Relaxed structures: Ca3Pt2Rh2Ge4

One point defect at a time was put into Ca3Pt2Rh2Ge4: Ge vacancy (3-fold site); Rh-on-Ge antisite (3-fold site). The perfect cell has 33 atoms. Its lattice was held, and the atoms relaxed.

Ca3Pt2Rh2Ge4 (Immm), relaxed in r2SCAN:
{"group": "Immm", "cell": {"a": 4.163, "b": 4.203, "c": 24.789}, "sites": [["Ca", "2a", 0, 0, 0], ["Ca", "4j", 0, 0.5, 0.1456], ["Ge", "4i", 0, 0, 0.451], ["Ge", "4j", 0, 0.5, 0.3018], ["Pt", "4j", 0, 0.5, 0.401], ["Rh", "4i", 0, 0, 0.2495]]}

Ca3Pt2Rh2Ge4 (Immm), relaxed in PBEsol:
{"group": "Immm", "cell": {"a": 4.089, "b": 4.2, "c": 24.767}, "sites": [["Ca", "2a", 0, 0, 0], ["Ca", "4j", 0, 0.5, 0.1461], ["Ge", "4i", 0, 0, 0.4507], ["Ge", "4j", 0, 0.5, 0.3024], ["Pt", "4j", 0, 0.5, 0.4014], ["Rh", "4i", 0, 0, 0.25]]}

A neutral Ge vacancy (3-fold site) in Ca3Pt2Rh2Ge4 (Immm), 33-atom cell, relaxed in r2SCAN:
32
Lattice="4.1626 4.2028 0 8.3252 -4.2028 0 -2.0813 -2.1014 -12.3943" pbc="T T T"
Ge 4.163 -4.203 -11.251
Ge 0.018 -0.003 -11.132
Ge 4.145 0.003 -11.132
Pt 4.139 -2.143 -9.952
Pt 8.348 -2.06 -9.952
Pt 0 -2.101 -9.918
Ca 6.239 -4.19 -8.782
Ca 6.249 -0.012 -8.782
Ca 2.081 0 -8.749
Ge 4.139 -2.098 -7.488
Ge 8.349 -2.105 -7.488
Ge 4.163 2.101 -7.45
Rh 6.244 -2.101 -6.263
Rh 2.081 -2.107 -6.177
Rh 10.407 -2.096 -6.177
Rh 0.014 0.007 -6.184
Rh 4.149 -0.007 -6.184
Rh 8.325 0 -6.212
Ge 6.242 -4.163 -4.953
Ge 6.246 -0.039 -4.953
Ge 2.081 0 -4.88
Ca 4.219 -2.105 -3.561
Ca 8.269 -2.098 -3.561
Ca 4.163 2.101 -3.585
Pt 10.375 -0.105 -2.54
Pt 6.275 0.105 -2.54
Pt 2.081 0 -2.419
Ge 10.356 -2.107 -1.169
Ge 6.294 2.107 -1.169
Ca 4.218 -0.012 -0.033
Ca 8.325 0 -0.021
Ca 12.432 0.012 -0.033

A neutral Ge vacancy (3-fold site) in Ca3Pt2Rh2Ge4 (Immm), 33-atom cell, relaxed in PBEsol:
32
Lattice="4.0894 4.1997 0 8.1789 -4.1997 0 -2.0447 -2.0999 -12.3836" pbc="T T T"
Ge 4.089 -4.2 -11.27
Ge 8.132 -4.196 -11.122
Ge 4.136 -0.004 -11.122
Pt 4.056 -2.153 -9.959
Pt 8.212 -2.047 -9.959
Pt 0 -2.1 -9.925
Ca 6.125 -4.182 -8.749
Ca 2.045 0 -8.746
Ca 6.143 -0.018 -8.749
Ge 4.065 -2.093 -7.498
Ge 8.203 -2.106 -7.498
Ge 4.089 2.1 -7.464
Rh 2.044 -2.106 -6.157
Rh 6.134 -2.1 -6.237
Rh 10.224 -2.094 -6.157
Rh 0.013 0.005 -6.189
Rh 4.077 -0.005 -6.189
Rh 8.179 0 -6.215
Ge 6.133 -4.164 -4.921
Ge 2.045 0 -4.861
Ge 6.135 -0.036 -4.921
Ca 4.131 -2.109 -3.559
Ca 8.137 -2.091 -3.559
Ca 4.089 2.1 -3.596
Pt 10.195 -0.065 -2.503
Pt 6.163 0.065 -2.503
Pt 2.045 0 -2.405
Ge 10.206 -2.098 -1.182
Ge 6.151 2.098 -1.182
Ca 8.179 0 -0.064
Ca 4.138 -0.008 -0.037
Ca 12.22 0.008 -0.037

A neutral Rh-on-Ge antisite (3-fold site) in Ca3Pt2Rh2Ge4 (Immm), 33-atom cell, relaxed in r2SCAN:
33
Lattice="4.1626 4.2028 0 8.3252 -4.2028 0 -2.0813 -2.1014 -12.3943" pbc="T T T"
Ge 4.163 -4.203 -11.175
Ge 8.277 -4.203 -11.154
Ge 4.21 0 -11.154
Pt 0 -2.101 -9.942
Pt 4.145 -2.116 -9.929
Pt 8.343 -2.086 -9.929
Ca 2.081 0 -8.78
Ca 6.249 -4.199 -8.747
Ca 6.239 -0.004 -8.747
Ge 4.152 -2.091 -7.47
Ge 8.336 -2.112 -7.47
Ge 4.163 2.101 -7.48
Rh 2.077 -2.099 -6.198
Rh 6.244 -2.101 -6.227
Rh 0.006 -0.004 -6.184
Rh 4.156 0.004 -6.184
Rh 8.325 0 -6.205
Rh 2.085 2.099 -6.198
Ge 6.242 -4.196 -4.935
Ge 2.081 0 -4.903
Ge 6.245 -0.007 -4.935
Ca 4.181 -2.114 -3.579
Ca 8.307 -2.089 -3.579
Ca 4.163 2.101 -3.627
Pt 6.237 0.034 -2.511
Pt 10.413 -0.034 -2.511
Pt 2.081 0 -2.437
Ge 2.114 2.101 -1.224
Ge 6.212 2.102 -1.224
Rh 6.244 -2.101 -1.1
Ca 8.325 0 -0.104
Ca 8.285 -4.16 -0.038
Ca 4.203 -0.043 -0.038

A neutral Rh-on-Ge antisite (3-fold site) in Ca3Pt2Rh2Ge4 (Immm), 33-atom cell, relaxed in PBEsol:
33
Lattice="4.0894 4.1997 0 8.1789 -4.1997 0 -2.0447 -2.0999 -12.3836" pbc="T T T"
Ge 4.089 -4.2 -11.165
Ge 8.116 -4.2 -11.144
Ge 4.152 0 -11.144
Pt 0 -2.1 -9.942
Pt 4.075 -2.113 -9.93
Pt 8.193 -2.087 -9.93
Ca 2.045 0 -8.771
Ca 6.136 -4.196 -8.731
Ca 6.132 -0.004 -8.731
Ge 4.081 -2.09 -7.48
Ge 8.188 -2.109 -7.48
Ge 4.089 2.1 -7.491
Rh 2.041 -2.097 -6.182
Rh 6.134 -2.1 -6.203
Rh 0.006 -0.004 -6.192
Rh 4.083 0.004 -6.192
Rh 8.179 0 -6.211
Rh 2.048 2.097 -6.182
Ge 6.133 -4.195 -4.912
Ge 2.045 0 -4.884
Ge 6.135 -0.005 -4.912
Ca 4.107 -2.116 -3.57
Ca 8.162 -2.084 -3.57
Ca 4.089 2.1 -3.639
Pt 6.12 0.029 -2.495
Pt 10.238 -0.029 -2.495
Pt 2.045 0 -2.428
Ge 2.101 2.101 -1.227
Ge 6.078 2.098 -1.227
Rh 6.134 -2.1 -1.1
Ca 8.179 0 -0.115
Ca 8.141 -4.151 -0.039
Ca 4.127 -0.048 -0.039
